Relaxed surfaces of CuZnGa2N8Ba8 (Pmmm)

Miller indices refer to the conventional cell with roughly a = 8.3 Å, b = 4.2 Å, c = 12.8 Å. A slab's termination, or an adsorbate's site, needn't be the most stable one. Unless it was free, the lattice is the bulk crystal's, which may come from another functional.

A (210) slab (32 Ba, 4 Cu, 8 Ga, 32 N and 4 Zn atoms), relaxed in r2SCAN+rVV10:
80
Lattice="11.7129 0 0 0 12.8709 0 0 0 24.9199" pbc="T T F"
Ga 2.918 6.435 8.046
Zn 11.7 0 8.13
Ba 8.712 1.986 8.125
Ba 0.011 4.306 8.103
Ba 5.846 4.338 8.09
Ga 8.78 6.435 8.054
Ba 5.846 8.533 8.09
Ba 0.011 8.565 8.103
Ba 8.712 10.885 8.125
N 11.696 1.816 8.247
Ba 3.015 1.939 8.203
N 2.914 4.678 8.172
N 8.794 4.679 8.176
N 2.914 8.193 8.172
N 8.794 8.192 8.176
Ba 3.015 10.931 8.203
N 11.696 11.055 8.247
Cu 5.9 0 8.265
N 5.89 1.862 8.304
N 5.89 11.009 8.304
N 5.819 4.662 10.812
N 11.65 4.663 10.794
N 5.819 8.209 10.812
N 11.65 8.208 10.794
Cu 2.927 0 10.923
Zn 8.785 0 10.903
N 8.798 1.816 10.854
N 2.933 1.856 10.88
N 2.933 11.015 10.88
N 8.798 11.055 10.854
Ba 5.831 1.91 11.006
Ba 2.993 4.421 11.015
Ba 8.846 4.39 11.021
Ba 2.993 8.45 11.015
Ba 8.846 8.481 11.021
Ba 5.831 10.961 11.006
Ba 0.071 1.908 11.052
Ba 0.071 10.963 11.052
Ga 0.308 6.435 11.207
Ga 6.173 6.435 11.211
Ga 2.614 6.435 13.713
Ga 8.462 6.435 13.709
Ba 2.851 1.908 13.868
Ba 8.804 1.91 13.914
Ba 5.788 4.39 13.899
Ba 11.642 4.421 13.905
Ba 11.642 8.45 13.905
Ba 5.788 8.481 13.899
Ba 2.851 10.963 13.868
Ba 8.804 10.961 13.914
Zn 5.85 0 14.017
Cu 11.708 0 13.997
N 11.702 1.856 14.04
N 11.702 11.015 14.04
N 5.837 1.816 14.065
N 2.985 4.663 14.126
N 8.816 4.662 14.108
N 2.985 8.208 14.126
N 8.816 8.209 14.108
N 5.837 11.055 14.065
N 8.745 1.862 16.615
N 8.745 11.009 16.615
Cu 8.735 0 16.655
N 2.939 1.816 16.673
Ba 11.62 1.939 16.717
N 0.008 4.678 16.748
N 5.841 4.679 16.744
N 0.008 8.193 16.748
N 5.841 8.192 16.744
Ba 11.62 10.931 16.717
N 2.939 11.055 16.673
Zn 2.935 0 16.79
Ba 5.923 1.986 16.795
Ba 2.911 4.306 16.817
Ba 8.789 4.338 16.83
Ba 8.789 8.533 16.83
Ba 2.911 8.565 16.817
Ba 5.923 10.885 16.795
Ga 0.004 6.435 16.874
Ga 5.855 6.435 16.866

A (110) slab (24 Ba, 3 Cu, 6 Ga, 24 N and 3 Zn atoms), relaxed in r2SCAN+rVV10 with the first 20 atoms held:
60
Lattice="9.2658 0 0 0 12.8709 0 0 0 26.0131" pbc="T T F"
Zn 3.71 0 11.602
N 3.71 1.811 11.602
Ba 3.71 4.317 11.602
Ba 3.71 8.554 11.602
N 3.71 11.06 11.602
Ba 0.864 1.889 12.493
N 0.9 4.66 12.512
N 0.9 8.211 12.512
Ba 0.864 10.982 12.493
Ga 1.144 6.435 12.633
Cu 7.419 0 13.452
N 7.419 1.86 13.452
Ba 7.419 4.427 13.452
Ba 7.419 8.444 13.452
N 7.419 11.011 13.452
Ga 4.429 6.435 14.272
Ba 4.709 1.889 14.412
N 4.672 4.66 14.393
N 4.672 8.211 14.393
Ba 4.709 10.982 14.412
Ba 5.435 4.13 7.763
Ba 5.435 8.741 7.763
Zn 5.341 0 8.011
N 5.216 1.806 8.207
N 5.216 11.064 8.207
Ga 2.844 6.435 8.777
Ba 2.643 1.942 8.906
N 2.906 4.668 8.89
N 2.906 8.203 8.89
Ba 2.643 10.929 8.906
Ba 0.035 4.345 9.763
Ba 0.035 8.526 9.763
Cu 0.091 0 9.95
N 0.094 1.869 10.01
N 0.094 11.002 10.01
Ga 6.49 6.435 10.297
N 6.478 4.653 10.437
N 6.478 8.218 10.437
Ba 6.576 1.871 10.619
Ba 6.576 11 10.619
Ba 1.864 4.353 15.381
Ba 1.864 8.518 15.381
Zn 1.86 0 15.682
N 1.84 1.818 15.755
N 1.84 11.053 15.755
N 8.316 4.681 16.047
N 8.316 8.19 16.047
Ba 8.223 1.938 16.13
Ba 8.223 10.933 16.13
Ga 8.44 6.435 16.204
N 5.483 1.872 17.023
N 5.483 10.999 17.023
Cu 5.504 0 17.053
Ba 5.698 4.384 17.126
Ba 5.698 8.486 17.126
N 3.107 4.692 17.837
N 3.107 8.179 17.837
Ga 2.948 6.435 18.045
Ba 3.097 2.109 18.127
Ba 3.097 10.762 18.127
